Relaxed structures: Fm-3m AgBr(100) on I4/mmm Ba3In2O6(001)

1 cell of AgBr(100) on 1 of Ba3In2O6(001), with [01-1] along [010]; the film is strained by +3.3% and +3.3% in the plane and −2.8% along its normal. The learned potential PET-MAD placed the film on the substrate, for up to three pairs of terminations. DFT then relaxed up to 6 Å on each side of the interface, with the rest of the substrate held and the rest of the film rigid, and the same atoms of each slab alone.

The interface (8 Ag, 9 Ba, 8 Br, 6 In and 18 O atoms), relaxed in r2SCAN+rVV10:
49
Lattice="4.1927 0 0 0 4.1927 0 0 0 67.2" pbc="T T F"
O 2.092 2.101 7.419
Ba 0.002 4.19 7.74
In 2.096 2.098 9.478
O 2.096 0.001 9.878
O 4.192 2.096 9.876
Ba 4.192 4.191 11.687
O 2.096 0 13.5
O 0 2.096 13.5
In 2.096 2.096 13.894
Ba 0 0 15.639
O 2.096 2.096 15.976
O 0 0 18.184
Ba 2.096 2.096 18.522
In 0 0 20.267
O 2.096 0 20.661
O 0 2.096 20.661
Ba 2.096 2.096 22.467
O 2.096 0 24.273
O 0 2.096 24.273
In 0 0 24.667
Ba 2.096 2.096 26.411
O 0 0 26.749
O 2.096 2.096 28.957
Ba 0 0 29.295
In 2.096 2.096 31.039
O 2.096 0 31.433
O 0 2.096 31.433
Ba 0.001 4.192 33.239
O 0.003 2.096 35.041
O 2.098 4.192 35.041
In 2.099 2.096 35.435
Ba 4.19 0.003 37.169
O 2.114 2.087 37.501
Ag 2.117 2.091 39.857
Br 0.029 4.179 40.279
Br 2.126 2.096 42.864
Ag 0.019 0.032 43.009
Ag 2.148 2.045 45.717
Br 0.052 4.142 45.717
Br 2.148 2.045 48.508
Ag 0.052 4.142 48.508
Ag 2.148 2.045 51.299
Br 0.052 4.142 51.299
Br 2.148 2.045 54.09
Ag 0.052 4.142 54.09
Br 0.058 4.153 56.829
Ag 2.164 2.059 56.989
Ag 0.058 4.153 59.56
Br 2.148 2.057 59.79

The strained slab of Fm-3m AgBr(100) alone (8 Ag and 8 Br atoms), relaxed in r2SCAN+rVV10:
16
Lattice="4.1927 0 0 0 4.1927 0 0 0 33.6" pbc="T T F"
Br 3.649 4.083 6.926
Ag 1.114 1.985 7.445
Ag 0.158 4.096 9.679
Br 2.262 1.996 9.892
Ag 2.182 1.983 12.62
Br 0.085 4.08 12.62
Br 2.182 1.983 15.411
Ag 0.085 4.08 15.411
Ag 2.182 1.983 18.202
Br 0.085 4.08 18.202
Br 2.182 1.983 20.993
Ag 0.085 4.08 20.993
Br 0.092 4.091 23.733
Ag 2.197 1.997 23.893
Ag 0.092 4.091 26.463
Br 2.181 1.995 26.694
